Relaxed structures: amorphous As38Ge25Se37

A learned potential made each cell by melting and quenching, and DFT then relaxed it at 0 K.

A cell of the glass, with its volume free (As38Ge25Se37), relaxed in r2SCAN+rVV10:
100
Lattice="14.0735 0 0 0 14.0735 0 0 0 14.0735" pbc="T T T"
Ge 5.827 7.93 0.028
Ge 4.113 0.756 0.246
As 10.167 2.902 0.164
Ge 2.081 8.502 0.209
Ge 12.765 8.628 0.419
Se 8.914 13.387 0.352
Se 7.415 9.687 0.519
Se 2.186 2.144 0.749
As 12.202 1.664 0.774
As 11.055 10.59 0.763
As 12.785 12.268 1.029
As 5.615 11.219 1.073
Ge 4.106 5.404 1.618
Se 12.083 5.587 1.608
Ge 7.344 12.745 1.978
Ge 10.224 4.211 2.25
Se 1.752 5.675 2.32
Se 5.082 7.445 2.27
As 11.516 13.951 2.378
As 4.385 0.012 2.629
As 13.063 2.761 2.848
Se 8.245 5.404 2.767
Ge 2.215 8.278 2.757
Ge 3.279 2.195 2.866
Se 13.705 8.667 2.856
Se 6.648 0.732 2.961
Ge 13.791 11.07 2.958
Se 1.993 11.909 3.023
Se 5.03 3.804 3.072
Ge 10.573 10.44 3.136
Se 13.529 0.514 3.561
Se 8.639 11.928 3.885
As 8.482 9.446 3.957
Se 10.938 2.943 4.093
Ge 1.594 4.891 4.616
Se 12.145 11.283 4.747
Se 1.871 2.503 4.779
Se 13.417 5.672 4.771
Ge 8.469 5.702 5.129
Se 4.239 9.791 5.175
Ge 2.937 11.79 5.234
Se 6.401 6.879 5.395
As 10.426 7.209 5.434
As 4.404 13.729 6.062
Se 2.824 5.947 6.299
As 9.361 9.258 6.285
As 8.635 3.681 6.599
Se 6.382 12.506 6.647
As 6.184 3.312 6.811
As 1.18 11.154 6.757
Ge 13.035 2.197 6.966
As 12.981 4.876 6.971
Se 0.236 13.378 6.986
Ge 7.175 8.394 7.092
Ge 5.533 10.29 7.097
As 11.258 6.617 7.664
Ge 0.984 5.992 7.904
Se 10.052 12.45 8.115
As 3.33 0.113 8.274
Se 0.318 8.245 8.279
Ge 9.262 5.312 8.379
As 7.052 1.697 8.556
As 5.331 4.82 8.589
Ge 2.672 11.801 8.63
Ge 7.092 6.53 8.722
Se 0.558 2.586 8.831
As 11.84 11.087 8.949
Se 4.364 10.201 9.17
Ge 13.513 12.852 9.193
As 12.271 2.497 9.357
As 5.384 0.182 9.702
As 8.278 11.918 9.658
Se 10.122 8.587 10.043
As 1.724 5.504 10.181
As 6.546 3.437 10.304
As 1.48 8.027 10.419
Se 1.134 11.638 10.428
As 13.372 5.341 10.621
As 12.896 0.572 10.729
Se 9.788 4.784 10.671
As 8.726 14.052 10.775
Se 6.743 7.316 10.991
As 4.629 2.103 11.156
As 9.298 10.442 11.386
As 11.561 11.331 11.404
Ge 9.132 6.967 11.493
As 13.562 7.563 11.82
As 10.953 13.648 11.907
Se 13.353 3.704 12.424
As 5.607 11.963 12.782
Se 3.495 13.109 12.779
Ge 7.225 13.884 12.784
Se 4.005 9.029 12.958
Ge 6.618 5.695 13.132
As 6.014 1.921 13.244
Se 1.04 6.522 13.338
As 11.467 4.905 13.398
Se 4.163 4.979 13.402
Se 0.533 10.155 13.624
Se 9.403 7.249 13.727

A cell of the glass, with its volume free (As38Ge25Se37), relaxed in r2SCAN+rVV10:
100
Lattice="13.9491 0 0 0 13.9491 0 0 0 13.9491" pbc="T T T"
Ge 12.93 12.905 0.485
Se 0.401 1.368 0.601
Ge 7.584 6.867 0.681
As 7.03 12.289 0.828
Se 0.795 11.343 1.037
As 2.73 3.761 1.111
Se 10.544 3 1.32
As 9.313 12.992 1.453
Ge 4.788 5.022 1.556
As 5.785 0.296 1.671
Se 4.026 7.279 1.653
Se 9.608 6.602 2.047
As 3.747 10.869 1.961
As 3.52 13.327 2.037
Se 0.171 6.869 2.141
Ge 6.161 8.158 2.26
Ge 6.151 10.657 2.452
As 13.298 4.721 2.797
As 9.56 10.948 2.783
As 9.642 4.369 3.038
As 2.464 2.44 3.195
Se 6.087 4.173 3.34
As 11.923 10.932 3.47
As 1.331 7.907 3.972
As 5.761 0.244 4.143
Se 8.17 0.571 4.302
Ge 4.661 2.547 4.29
Se 11.403 8.73 4.336
Ge 1.178 4.201 4.377
As 11.54 5.32 4.437
Se 6.558 7.335 4.491
As 0.657 13.637 4.608
Se 11.453 1.38 4.705
Ge 8.51 12.176 4.664
As 1.139 11.199 4.803
Se 2.531 6.087 4.909
As 6.318 11.099 4.852
As 7.748 9.152 5.526
Ge 13.39 8.321 5.619
Ge 11.827 11.883 5.753
Ge 11.987 3.392 5.887
Se 8.203 4.262 6.144
As 2.631 0.058 6.162
As 12.827 0.108 6.256
Se 0.38 3.246 6.412
As 3.106 11.558 6.357
As 6.866 2.355 6.612
Se 4.537 3.127 6.63
As 13.666 10.54 6.729
Se 9.658 11.752 6.73
Se 12.836 6.823 7.337
As 4.312 8.131 7.35
As 9.366 7.249 7.616
As 6.425 9.441 7.645
As 5.834 6.221 7.758
Se 5.416 13.361 7.799
Ge 9.366 4.845 8.141
Se 11.303 3.458 8.213
Se 2.469 5.496 8.315
Se 1.541 13.92 8.331
Ge 11.37 8.625 8.374
As 1.722 11.524 8.467
Ge 7.167 2.129 9.03
As 7.402 7.672 9.082
Se 8.812 0.413 9.16
Ge 6.278 11.534 9.31
As 4.965 1.04 9.542
As 4.527 5.039 9.524
Ge 3.56 8.428 9.684
As 1.12 8.59 9.739
As 0.809 6.148 9.966
Se 7.988 4.174 10.06
Se 4.014 10.769 10.116
Se 12.628 11.704 10.318
Se 11.533 7.905 10.751
Se 12.753 1.323 11.053
Se 2.003 3.376 11.145
Ge 10.176 2.664 11.327
As 4.392 6.7 11.307
Ge 8.032 13.745 11.3
Se 5.627 13.753 11.48
Ge 12.597 9.777 11.742
Se 8.643 11.493 11.716
As 2.087 13.175 11.729
As 2.153 5.726 12.011
Ge 13.552 13.183 12.004
As 0.916 8.929 12.19
Ge 0.126 2.731 12.458
Se 8.606 7.85 12.788
Se 8.783 1.366 12.898
Ge 1.98 11.024 12.924
Se 13.078 4.755 13.021
Ge 10.674 4.354 13.245
As 10.375 12.369 13.171
Ge 10.768 6.962 13.643
Se 4.22 10.496 13.574
Se 4.028 2.222 13.74
Se 6.49 4.919 13.823
Se 11.43 10.282 13.799
Ge 2.522 0.343 13.908

A cell of the glass, with its volume free (As38Ge25Se37), relaxed in r2SCAN+rVV10:
100
Lattice="14.0178 0 0 0 14.0178 0 0 0 14.0178" pbc="T T T"
Se 11.85 0.903 0
Se 3.754 8.934 0.355
As 6.449 2.05 0.665
As 9.086 4.884 1.017
As 12.25 8.826 1.047
As 4.175 13.263 1.09
Se 5.968 6.165 1.237
Se 0.381 12.57 1.331
As 4.115 1.71 1.425
As 9.397 7.316 1.363
As 2.045 7.631 1.618
Se 7.785 0.429 1.848
As 12.6 5.296 1.824
Ge 13.045 0.547 1.978
Ge 6.968 4.133 1.969
As 10.73 10.635 1.954
As 10.771 3.728 2.438
Se 0.414 2.384 2.598
Ge 6.005 13.117 2.742
As 11.428 7.235 2.763
Ge 2.366 12.926 2.774
As 3.422 5.993 2.853
Se 6.689 10.835 2.904
As 2.089 9.647 3.038
Ge 12.77 11.553 2.993
Se 11.826 13.64 3.773
Ge 1.935 1.055 3.881
As 4.201 2.085 3.913
Se 1.212 5.834 3.918
As 5.018 7.567 3.969
As 9.596 5.22 4.124
Se 7.68 3.732 4.219
Se 10.194 9.94 4.265
As 0.063 10.071 4.518
As 4.845 13.882 4.745
Ge 8.003 10.836 4.922
Ge 1.683 11.917 4.986
As 3.116 8.742 5.082
Ge 12.397 2.516 5.404
As 5.547 5.883 5.715
Se 8.597 13.027 5.673
Se 0.99 0.004 5.86
Ge 1.058 7.312 5.877
Se 12.475 6.695 5.977
As 2.165 3.82 6.124
Ge 11.145 4.644 6.114
As 7.666 7.179 6.145
Se 3.464 10.866 6.213
Ge 6.585 0.089 6.457
As 6.619 9.385 6.553
Se 0.057 3.204 7.077
Se 10.958 1.429 7.167
Se 7.345 2.217 7.174
Se 3.311 1.913 7.317
As 4.275 6.787 7.622
As 2.031 5.774 7.658
Se 10.519 9.2 7.735
Se 12.643 12.086 7.856
Ge 12.3 7.685 8.166
Ge 5.307 2.59 8.372
As 10.143 4.726 8.434
Ge 8.475 6.569 8.428
As 5.507 12.93 8.368
Se 0.351 8.875 8.484
Ge 12.133 0.198 8.748
Ge 7.324 9.899 8.89
As 7.815 12.3 8.985
Ge 4.989 4.924 9.075
Ge 13.738 10.884 9.627
As 9.237 8.566 9.685
Se 0.061 1.204 9.807
As 11.626 6.055 9.886
As 4.957 0.75 10.031
Se 7.115 5.327 10.032
As 13.796 4.806 10.149
Se 3.875 8.355 10.397
Se 1.638 11.948 10.424
Se 10.714 0.013 10.638
As 10.358 11.641 10.597
Se 3.306 4.314 10.675
Ge 5.909 9.417 10.915
As 12.633 2.76 11.009
Se 6.908 0.877 11.442
Ge 7.251 12.547 11.354
Se 12.27 10.459 11.487
Ge 0.024 13.4 11.725
Se 5.252 11.452 11.991
Se 0.791 8.059 12.254
Ge 0.035 5.831 12.399
Ge 3.125 7.619 12.514
Se 7.395 8.371 12.462
Se 8.544 4.637 12.742
Ge 6.472 6.084 12.673
Se 9.11 11.788 12.661
Se 1.579 0.972 12.855
As 3.821 5.216 12.857
As 13.742 2.412 13.3
As 10.808 7.694 13.372
As 11.904 5.474 13.49
Se 1.579 4.615 13.762

A cell of the glass, with its volume free (As38Ge25Se37), relaxed in r2SCAN+rVV10:
100
Lattice="13.9803 0 0 0 13.9803 0 0 0 13.9803" pbc="T T T"
Se 4.06 7.94 0.073
As 9.833 11.284 0.208
As 10.784 2.219 0.371
Ge 4.004 4.093 0.523
As 13.752 8.32 0.507
Ge 0.96 10.502 0.695
Se 11.801 12.602 0.832
Se 7.582 8.681 0.993
As 1.892 5.323 1.097
As 7.827 12.488 1.102
Se 6.157 5 1.293
Se 4.145 1.947 1.563
Ge 5.766 7.298 1.573
Ge 3.026 9.484 1.555
As 8.828 1.642 1.74
As 9.726 6.669 1.875
Se 4.496 11.311 1.97
As 13.609 2.85 2.098
Ge 6.749 10.569 2.259
Se 11.744 5.421 2.513
Se 0.539 11.65 2.756
Se 0.789 0.859 2.897
Se 11.877 8.942 3.203
Ge 2.607 2.339 3.324
As 1.258 4.395 3.313
As 2.032 8.07 3.334
As 9.373 13.819 3.416
Ge 9.34 5.026 3.77
Ge 0.111 9.57 3.785
Ge 9.669 2.324 3.964
Se 5.456 7.738 3.959
As 7.001 0.3 4.145
As 12.193 6.861 4.458
As 7.125 9.421 4.475
Se 11.907 2.67 4.701
Se 6.72 4.143 4.707
Se 12.453 12.606 5.181
Se 3.704 1.904 5.39
Se 10.078 6.652 5.526
Ge 2.511 9.091 5.505
As 7.834 2.189 5.613
Se 3.394 11.288 5.568
As 3.52 5.394 5.834
Ge 5.7 10.911 5.896
As 10.244 11.828 5.854
Ge 11.963 0.749 6.112
Se 0.251 9.55 6.146
Se 6.764 13.011 6.257
As 2.204 3.455 6.67
Ge 5.721 4.845 6.779
As 9.761 0.065 6.953
As 3.094 7.42 7.19
Se 7.043 6.777 7.316
As 13.789 1.398 7.569
Se 0.043 5.175 7.751
As 10.221 3.844 7.856
As 11.012 10.91 8.046
Ge 5.221 7.856 8.323
Se 5.436 10.292 8.323
Se 5.758 3.133 8.447
Ge 12.616 3.348 8.547
Se 9.118 9.563 8.698
Ge 3.404 2.833 8.778
Se 2.945 0.498 9.004
As 10.458 13.126 9.122
Se 0.365 11.868 9.211
Ge 12.907 13.759 9.159
Se 9.417 2.083 9.322
Se 12.869 8.046 9.253
As 7.185 13.368 9.547
Ge 2.212 8.014 9.55
As 9.958 5.578 9.657
Ge 7.512 11.03 9.697
As 0.402 6.23 9.901
Se 4.442 7.037 10.345
As 7.721 5.119 10.668
Se 2.563 3.795 10.837
Ge 10.411 3.574 10.986
As 12.887 3.298 11.055
As 13.156 11.427 11.241
Ge 3.001 0.218 11.369
Ge 13.151 8.999 11.374
As 13.065 0.859 11.456
Se 3.238 11.83 11.677
As 7.871 13.799 11.841
Se 7.192 10.154 11.896
As 9.869 12.368 11.918
As 4.672 3.686 12.057
Se 5.009 1.299 12.163
Se 8.145 6.911 12.196
Se 1.169 8.132 12.405
Ge 1.08 11.976 12.69
As 1.057 0.482 12.924
As 8.912 3.376 12.876
Se 11.869 6.063 12.88
As 6.413 12.185 13.011
Ge 11.184 0.152 13.052
As 11.603 8.433 13.206
Ge 9.585 5.626 13.608
Se 0.663 3.574 13.949

A cell of the glass, with its volume free (As38Ge25Se37), relaxed in r2SCAN+rVV10:
100
Lattice="13.9867 0 0 0 13.9867 0 0 0 13.9867" pbc="T T T"
As 9.31 9.717 0.009
Ge 13.837 11.571 0.444
Se 13.874 3.322 0.456
Se 4.756 7.639 0.524
Ge 7.31 1.646 0.594
Se 6.078 13.639 0.836
Se 9.388 11.967 0.941
As 2.468 0.222 1.044
Ge 0.113 1.038 1.044
As 8.304 6.077 1.026
Se 1.009 7.827 0.985
As 10.921 3.991 1.636
Se 3.213 4.435 1.678
As 12.359 10.042 1.746
Ge 2.976 6.781 1.769
As 12.157 6.231 1.935
Se 1.696 12.123 1.907
Ge 6.398 7.183 2.207
Ge 1.039 3.961 2.498
Se 7.441 9.287 2.577
As 11.161 12.041 2.563
Ge 7.942 2.452 2.808
As 8.919 4.674 2.96
Se 10.541 7.399 3.282
Se 9.743 0.953 3.39
Se 13.262 0.958 3.39
As 11.493 2.707 3.669
Se 13.71 5.581 3.665
Se 13.665 9.81 3.737
As 3.234 9.658 4.006
As 3.035 7.208 4.147
Ge 5.706 9.9 4.1
Se 6.154 2.169 4.317
Ge 1.202 2.336 4.345
Se 5.707 12.244 4.262
Se 2.969 0.959 4.47
As 5.366 6.466 4.454
As 10.073 11.007 4.615
Ge 8.061 12.744 4.709
Ge 11.638 8.875 4.857
As 5.988 8.365 5.996
As 11.407 12.409 6.228
As 9.542 2.364 6.342
Se 9.134 8.667 6.35
As 0.184 3.457 6.376
As 3.619 9.254 6.437
Se 12.587 7.363 6.503
As 7.079 2.184 6.563
As 12.982 1.308 6.849
As 0.957 13.823 6.878
Se 7.696 12.927 7.09
As 6.399 4.526 7.203
Se 4.142 11.529 7.177
Ge 9.788 0.048 7.343
Se 0.726 10.091 7.377
As 2.323 3.529 7.733
Se 8.428 5.596 7.882
Ge 12.707 9.097 8.122
Ge 11.115 10.962 8.19
Ge 9.557 3.597 8.464
Ge 9.264 9.317 8.549
Ge 1.838 1.3 8.621
Ge 0.524 12.114 8.6
Se 4.264 7.033 8.832
Ge 12.353 1.772 9.204
Se 5.568 3.404 9.208
As 11.802 4.181 9.317
As 1.894 7.044 9.312
Se 7.033 9.659 9.271
Ge 2.95 11.832 9.253
Se 3.926 0.176 9.385
As 10.338 0.393 9.803
As 1.324 4.677 9.754
Se 12.506 12.07 9.873
As 8.48 2.065 9.996
As 12.542 7.717 10.175
Ge 4.916 5.34 10.395
Se 0.346 1.313 10.522
As 10.078 8.062 10.554
Se 3.911 10.379 10.871
Se 7.282 13.015 10.973
Ge 7.818 10.705 11.23
Se 6.733 6.392 11.528
As 3.979 0.984 11.728
Se 11.364 4.271 11.69
As 2.942 4.662 11.657
As 2.437 7.132 11.75
As 10.2 10.292 11.681
Ge 9.225 3.211 12.012
As 12.958 8.715 12.408
Se 0.571 10.507 12.384
Ge 5.531 13.201 12.541
As 2.292 13.383 12.649
As 0.325 6.706 12.942
As 3.875 11.453 13.039
Ge 7.512 4.741 13.054
Se 7 9.898 13.301
Se 9.429 1.365 13.517
Se 5.8 3.151 13.519
Se 12.694 13.603 13.774

A cell of the glass, with its volume free (As38Ge25Se37), relaxed in r2SCAN+rVV10:
100
Lattice="13.987 0 0 0 13.987 0 0 0 13.987" pbc="T T T"
Se 13.469 10.287 0.011
Se 10.912 0.073 0.227
As 7.664 3.216 0.398
As 3.961 4.481 0.474
Se 6.602 7.064 0.543
Se 12.084 3.787 0.698
Ge 5.913 11.28 1.019
Se 5.414 13.616 0.982
Se 8.347 11.539 1.345
Se 2.513 11.568 1.281
As 7.822 13.966 1.297
Ge 0.067 2.913 1.531
Se 13.72 6.671 1.663
As 9.776 8.49 1.811
Se 0.08 0.571 1.98
Se 10.012 6.088 2.263
As 0.475 10.642 2.31
Ge 6.922 3.803 2.669
Se 4.493 3.851 2.71
Se 11.645 9.738 2.784
Ge 0.973 8.233 3.05
Se 5.352 10.265 3.015
Se 3.157 7.361 3.138
Se 0.831 3.687 3.633
As 6.914 7.542 3.717
Ge 7.563 11.295 3.831
As 8.338 5.478 3.912
As 8.809 9.002 3.987
Ge 0.882 1.314 4.12
Se 7.036 1.852 4.099
Se 11 2.864 4.186
Ge 12.242 12.959 4.291
Se 3.199 0.888 4.446
Se 2.168 10.973 4.578
Ge 9.214 1.564 5.111
Ge 11.506 8.764 5.072
Se 9.851 13.263 5.125
As 0.343 7.827 5.428
Ge 3.019 7.826 5.565
Ge 3.099 12.878 5.684
Se 13.611 0.404 5.867
As 6.146 7.949 6.032
Se 5.415 12.389 6.016
As 6.057 5.448 6.071
Se 12.337 11.051 6.113
Ge 0.587 10.141 6.174
Ge 11.592 3.707 6.345
Se 3.641 5.175 6.293
Se 10.319 5.708 6.476
Se 13.865 4.245 6.806
Se 8.217 8.453 7.265
As 8.643 2.327 7.409
As 7.868 0.011 7.995
As 2.279 12.887 8.007
Se 10.958 2.2 8.083
As 2.069 10.407 8.116
As 5.072 4.911 8.259
Ge 4.756 12.759 8.272
Ge 11.075 6.224 8.679
Se 11.377 8.582 8.84
Ge 13.365 5.237 8.936
Se 5.777 0.804 8.987
Se 0.968 7.031 9.063
As 5.143 7.198 9.16
Ge 7.653 7.352 9.315
As 12.335 12.21 9.444
As 0.276 1.79 9.529
Se 5.685 10.945 9.507
As 9.071 5.351 9.826
Ge 0.316 10.817 9.852
As 9.352 13.846 9.961
Ge 13.388 8.529 10.159
As 2.556 1.485 10.406
Se 3.088 3.797 10.553
As 12.877 0.23 10.822
As 13.405 3.658 10.883
As 8.374 8.582 11.336
As 1.866 12.01 11.33
As 8.422 1.654 11.415
As 6.216 4.586 11.483
As 4.686 6.539 11.461
Se 11.675 11.216 11.477
As 8.511 12.029 11.485
As 5.963 12.286 11.497
Se 10.271 3.075 11.773
As 1.365 4.731 11.934
As 9.542 6.475 12.007
Se 12.618 7.235 12.045
Ge 6.227 8.231 12.477
As 0.328 13.417 12.656
As 2.395 0.87 12.773
As 5.09 10.416 12.878
Ge 12.062 1.882 12.99
Se 2.357 8.237 13.091
Ge 8.848 13.909 13.074
As 5.464 2.936 13.216
Ge 7.722 5.393 13.226
Ge 1.866 10.555 13.259
Ge 0.093 7.938 13.725
As 1.863 3.114 13.757
